Relaxed structures: Cmcm ScSi(010) on I4/mmm NbGa3(101)

6 cells of ScSi(010) on 5 of NbGa3(101), with [001] along [1-3-1]; the film is strained by +2.3% and −0.1% in the plane and −0.2% along its normal. The learned potential PET-MAD placed the film on the substrate, for up to three pairs of terminations. DFT then relaxed up to 6 Å on each side of the interface, with the rest of the substrate held and the rest of the film rigid, and the same atoms of each slab alone.

The interface (60 Ga, 20 Nb, 36 Sc and 36 Si atoms), relaxed in r2SCAN+rVV10:
152
Lattice="5.6684 4.738 0 -7.5579 9.476 0 0 0 40.32" pbc="T T F"
Ga -1.885 3.712 6.7
Ga 1.894 3.712 6.7
Ga -3.774 8.45 6.7
Ga 0.005 8.45 6.7
Ga -1.885 13.188 6.7
Ga 0.001 2.054 7.349
Ga -1.888 6.792 7.349
Ga 1.891 6.792 7.349
Ga -3.778 11.53 7.349
Ga 0.001 11.53 7.349
Nb -3.777 4.943 8.31
Nb 0.002 4.943 8.31
Nb 3.781 4.943 8.31
Nb -5.667 9.681 8.31
Nb -1.888 9.681 8.31
Ga -1.888 2.938 9.241
Ga 1.891 2.938 9.241
Ga -3.778 7.676 9.241
Ga 0.001 7.676 9.241
Ga -1.888 12.414 9.241
Ga 0.002 0.954 10.031
Ga -1.888 5.692 10.031
Ga 1.891 5.692 10.031
Ga -3.777 10.43 10.031
Ga 0.001 10.43 10.031
Ga 0 3.715 10.925
Ga 3.779 3.715 10.925
Ga -5.669 8.453 10.925
Ga -1.89 8.453 10.925
Ga 1.889 8.453 10.925
Nb 1.89 1.724 11.795
Nb -3.779 6.462 11.795
Nb 0 6.462 11.795
Nb 3.779 6.462 11.795
Nb -1.889 11.2 11.795
Ga -1.89 4.47 12.661
Ga 1.89 4.47 12.661
Ga -3.779 9.208 12.661
Ga 0 9.208 12.661
Ga -1.889 13.946 12.661
Ga 0 2.478 13.527
Ga -5.668 7.215 13.527
Ga -1.889 7.215 13.527
Ga 1.89 7.215 13.527
Ga -3.779 11.953 13.527
Ga -3.777 5.208 14.392
Ga -0.009 5.222 14.438
Ga 3.782 5.236 14.399
Ga -5.663 9.96 14.392
Ga -1.9 9.952 14.421
Nb 1.891 3.246 15.237
Nb -3.77 7.943 15.232
Nb -1.873 12.716 15.23
Nb -1.898 3.248 15.257
Nb -0.013 7.955 15.262
Ga 0.048 1.304 16.065
Ga -3.834 10.704 16.143
Ga 0.036 10.692 16.125
Ga -1.946 5.946 16.165
Ga 1.917 5.982 16.157
Ga 3.756 3.948 16.946
Ga -1.938 8.604 17.041
Ga -5.591 8.655 16.988
Ga 1.845 8.739 17.012
Ga 0.046 3.901 17.115
Ga -1.88 11.27 17.722
Ga -0.037 6.564 17.887
Ga 3.831 6.704 17.928
Ga 1.983 1.968 18.132
Ga -3.952 6.629 18.138
Nb 0.033 0.093 18.415
Nb -1.953 4.686 18.76
Nb 2.062 4.706 18.814
Nb -3.818 9.394 18.835
Nb -0.08 9.354 18.772
Ga 1.75 7.437 19.332
Ga -1.912 7.309 19.426
Ga -3.284 12.361 19.416
Ga -6.103 7.665 19.508
Ga 0.028 2.802 19.662
Sc 0.346 5.534 21.115
Sc 0.038 0.063 21.297
Sc 2.7 2.334 21.333
Sc -4.867 6.353 21.33
Sc -2.36 3.145 21.369
Sc -2.114 8.949 21.42
Si 0.545 8.373 21.612
Si 2.973 5.101 21.723
Si -2.242 5.939 21.69
Si -4.772 9.129 21.681
Si -1.978 11.582 21.863
Si 0.187 2.794 22.104
Si -0.857 7.194 23.31
Si -3.715 4.77 23.352
Si -6.216 7.959 23.443
Si -3.438 10.349 23.43
Si 1.649 4.05 23.466
Si 4.399 6.318 23.487
Sc -1.051 4.436 24.007
Sc 1.749 6.775 23.974
Sc -3.541 7.557 23.954
Sc -0.709 9.969 24.008
Sc -6.099 10.682 24.012
Sc -3.231 13.067 23.989
Sc -1.204 1.645 26.171
Sc 1.631 4.014 26.171
Sc -3.723 4.804 26.171
Sc -0.889 7.173 26.171
Sc -6.242 7.962 26.171
Sc -3.408 10.331 26.171
Si 1.473 1.25 26.74
Si 4.308 3.619 26.74
Si -1.046 4.409 26.74
Si 1.788 6.778 26.74
Si -3.565 7.568 26.74
Si -0.731 9.937 26.74
Si 0.056 0.066 28.333
Si 2.89 2.435 28.333
Si -2.463 3.224 28.333
Si 0.371 5.593 28.333
Si -4.982 6.383 28.333
Si -2.148 8.752 28.333
Sc 0.213 2.829 28.902
Sc 3.047 5.198 28.902
Sc -2.306 5.987 28.902
Sc 0.528 8.356 28.902
Sc -4.825 9.146 28.902
Sc -1.991 11.515 28.902
Sc 0.053 0.064 31.066
Sc 2.887 2.433 31.066
Sc -2.466 3.223 31.066
Sc 0.368 5.592 31.066
Sc -4.986 6.382 31.066
Sc -2.151 8.751 31.066
Si 0.21 2.83 31.653
Si 3.044 5.199 31.653
Si -2.31 5.989 31.653
Si 0.525 8.358 31.653
Si -4.829 9.147 31.653
Si -1.995 11.516 31.653
Si -1.207 1.645 33.239
Si 1.628 4.014 33.239
Si -3.726 4.804 33.239
Si -0.892 7.173 33.239
Si -6.245 7.962 33.239
Si -3.411 10.331 33.239
Sc 1.469 1.25 33.673
Sc 4.304 3.619 33.673
Sc -1.05 4.409 33.673
Sc 1.784 6.778 33.673
Sc -3.569 7.568 33.673
Sc -0.735 9.937 33.673

The strained slab of Cmcm ScSi(010) alone (36 Sc and 36 Si atoms), relaxed in r2SCAN+rVV10:
72
Lattice="5.6684 4.738 0 -7.5579 9.476 0 0 0 25.6" pbc="T T F"
Sc 0.077 0.074 6.633
Sc 2.911 2.443 6.633
Sc -2.443 3.232 6.633
Sc 0.392 5.601 6.633
Sc -4.962 6.391 6.633
Sc -2.128 8.76 6.633
Si 0.234 2.837 7.016
Si 3.068 5.206 7.016
Si -2.285 5.996 7.016
Si 0.549 8.365 7.016
Si -4.804 9.155 7.016
Si -1.97 11.524 7.016
Si -1.183 1.653 8.675
Si 1.651 4.022 8.675
Si -3.702 4.811 8.675
Si -0.868 7.18 8.675
Si -6.221 7.97 8.675
Si -3.387 10.339 8.675
Sc 1.494 1.258 9.235
Sc 4.328 3.627 9.235
Sc -1.025 4.417 9.235
Sc 1.809 6.786 9.235
Sc -3.545 7.575 9.235
Sc -0.71 9.944 9.235
Sc -1.182 1.652 11.434
Sc 1.652 4.021 11.434
Sc -3.702 4.811 11.434
Sc -0.868 7.18 11.434
Sc -6.221 7.97 11.434
Sc -3.387 10.339 11.434
Si 1.495 1.258 12.004
Si 4.329 3.627 12.004
Si -1.025 4.416 12.004
Si 1.809 6.785 12.004
Si -3.544 7.575 12.004
Si -0.71 9.944 12.004
Si 0.077 0.073 13.597
Si 2.911 2.442 13.597
Si -2.442 3.232 13.597
Si 0.392 5.601 13.597
Si -4.961 6.39 13.597
Si -2.127 8.759 13.597
Sc 0.234 2.836 14.166
Sc 3.069 5.205 14.166
Sc -2.285 5.995 14.166
Sc 0.549 8.364 14.166
Sc -4.804 9.153 14.166
Sc -1.97 11.522 14.166
Sc 0.074 0.072 16.329
Sc 2.908 2.441 16.329
Sc -2.445 3.23 16.329
Sc 0.389 5.599 16.329
Sc -4.965 6.389 16.329
Sc -2.13 8.758 16.329
Si 0.231 2.837 16.916
Si 3.065 5.206 16.916
Si -2.289 5.996 16.916
Si 0.546 8.365 16.916
Si -4.808 9.155 16.916
Si -1.974 11.524 16.916
Si -1.186 1.652 18.502
Si 1.649 4.021 18.502
Si -3.705 4.811 18.502
Si -0.871 7.18 18.502
Si -6.224 7.97 18.502
Si -3.39 10.339 18.502
Sc 1.491 1.258 18.936
Sc 4.325 3.627 18.936
Sc -1.029 4.416 18.936
Sc 1.805 6.785 18.936
Sc -3.548 7.575 18.936
Sc -0.714 9.944 18.936

The interface (60 Ga, 20 Nb, 36 Sc and 36 Si atoms), relaxed in r2SCAN+rVV10:
152
Lattice="5.6684 4.738 0 -7.5579 9.476 0 0 0 40.32" pbc="T T F"
Ga 0.001 0.601 6.586
Ga -1.889 5.34 6.586
Ga 1.89 5.34 6.586
Ga -3.778 10.077 6.586
Ga 0.001 10.077 6.586
Nb 0.002 3.519 7.524
Nb 3.78 3.519 7.524
Nb -5.667 8.257 7.524
Nb -1.888 8.257 7.524
Nb 1.891 8.257 7.524
Ga 1.892 1.581 8.084
Ga -3.776 6.319 8.084
Ga 0.003 6.319 8.084
Ga 3.782 6.319 8.084
Ga -1.887 11.057 8.084
Ga -1.887 4.323 9.179
Ga 1.892 4.323 9.179
Ga -3.776 9.061 9.179
Ga 0.003 9.061 9.179
Ga -1.887 13.799 9.179
Ga 0 2.233 10.006
Ga -1.889 6.971 10.006
Ga 1.89 6.971 10.006
Ga -3.779 11.709 10.006
Ga 0 11.709 10.006
Nb -3.779 4.956 10.946
Nb 0 4.956 10.946
Nb 3.779 4.956 10.946
Nb -5.669 9.694 10.946
Nb -1.89 9.694 10.946
Ga -1.89 2.963 11.77
Ga 1.89 2.963 11.77
Ga -3.779 7.701 11.77
Ga 0 7.701 11.77
Ga -1.889 12.439 11.77
Ga 0 0.97 12.636
Ga -1.889 5.708 12.636
Ga 1.89 5.708 12.636
Ga -3.779 10.446 12.636
Ga 0 10.446 12.636
Ga 0 3.716 13.503
Ga 3.779 3.716 13.503
Ga -5.668 8.454 13.503
Ga -1.889 8.454 13.503
Ga 1.89 8.454 13.503
Nb 1.881 1.711 14.373
Nb -3.754 6.47 14.377
Nb 0.018 6.46 14.367
Nb 3.763 6.456 14.379
Nb -1.884 11.196 14.372
Ga -3.771 9.193 15.205
Ga 0.051 9.181 15.227
Ga -1.927 13.915 15.243
Ga -1.829 4.447 15.252
Ga 1.874 4.457 15.268
Ga -0.042 2.425 16.125
Ga -5.646 7.248 16.089
Ga -3.802 11.936 16.117
Ga -1.82 7.103 16.174
Ga 1.879 7.111 16.19
Ga -1.859 9.893 16.812
Ga -3.693 5.196 16.899
Ga -5.676 9.89 16.91
Ga 3.762 5.199 17.044
Ga 0.011 5.171 17.162
Nb 1.815 3.13 17.822
Nb -3.694 8 17.819
Nb -1.9 12.587 17.848
Nb -1.903 3.24 17.862
Nb 0.026 8.015 17.868
Ga 0.196 10.837 18.535
Ga 0.128 0.849 18.731
Ga -4.03 10.738 18.678
Ga 1.84 6.08 18.817
Ga -1.734 6.227 18.873
Ga -1.856 9.829 19.357
Ga -3.582 4.607 19.503
Ga 3.405 4.176 19.626
Ga -5.524 8.52 19.706
Ga -0.099 2.919 19.811
Sc 0.037 5.216 21.14
Sc 2.85 7.292 21.222
Sc -2.569 8.085 21.257
Sc -5.173 11.361 21.285
Sc 0.195 10.522 21.351
Sc -2.15 13.751 21.429
Si -2.715 5.378 21.924
Si -2.453 10.935 21.903
Si 2.657 4.623 22.002
Si 0.13 7.807 21.962
Si -0.175 2.295 22.114
Si -5.218 8.555 22.092
Si -1.271 6.593 23.517
Si -3.77 9.767 23.543
Si 1.238 3.468 23.598
Si 4.051 5.787 23.562
Si 1.546 8.954 23.551
Si -0.997 12.077 23.559
Sc -1.452 3.864 24.071
Sc 1.385 6.227 24.108
Sc -3.951 6.954 24.074
Sc -1.134 9.326 24.11
Sc -6.466 10.148 24.126
Sc -3.659 12.509 24.129
Sc 1.234 3.429 26.297
Sc 4.068 5.798 26.297
Sc -1.285 6.588 26.297
Sc 1.549 8.957 26.297
Sc -3.805 9.746 26.297
Sc -0.971 12.115 26.297
Si -1.443 3.824 26.866
Si 1.391 6.193 26.866
Si -3.962 6.983 26.866
Si -1.128 9.352 26.866
Si -6.481 10.141 26.866
Si -3.647 12.51 26.866
Si -0.026 5.008 28.46
Si 2.808 7.377 28.46
Si -2.545 8.167 28.46
Si 0.289 10.536 28.46
Si -5.064 11.326 28.46
Si -2.23 13.695 28.46
Sc -0.184 2.244 29.029
Sc 2.65 4.612 29.029
Sc -2.703 5.402 29.029
Sc 0.131 7.771 29.029
Sc -5.222 8.561 29.029
Sc -2.388 10.93 29.029
Sc -0.029 5.007 31.192
Sc 2.805 7.376 31.192
Sc -2.549 8.165 31.192
Sc 0.286 10.534 31.192
Sc -5.068 11.324 31.192
Sc -2.234 13.693 31.192
Si -0.187 2.245 31.779
Si 2.647 4.614 31.779
Si -2.707 5.404 31.779
Si 0.128 7.773 31.779
Si -5.226 8.562 31.779
Si -2.392 10.931 31.779
Si 1.231 3.429 33.365
Si 4.065 5.798 33.365
Si -1.289 6.588 33.365
Si 1.546 8.956 33.365
Si -3.808 9.746 33.365
Si -0.974 12.115 33.365
Sc -1.447 3.824 33.799
Sc 1.387 6.193 33.799
Sc -3.966 6.983 33.799
Sc -1.132 9.352 33.799
Sc -6.485 10.141 33.799
Sc -3.651 12.51 33.799
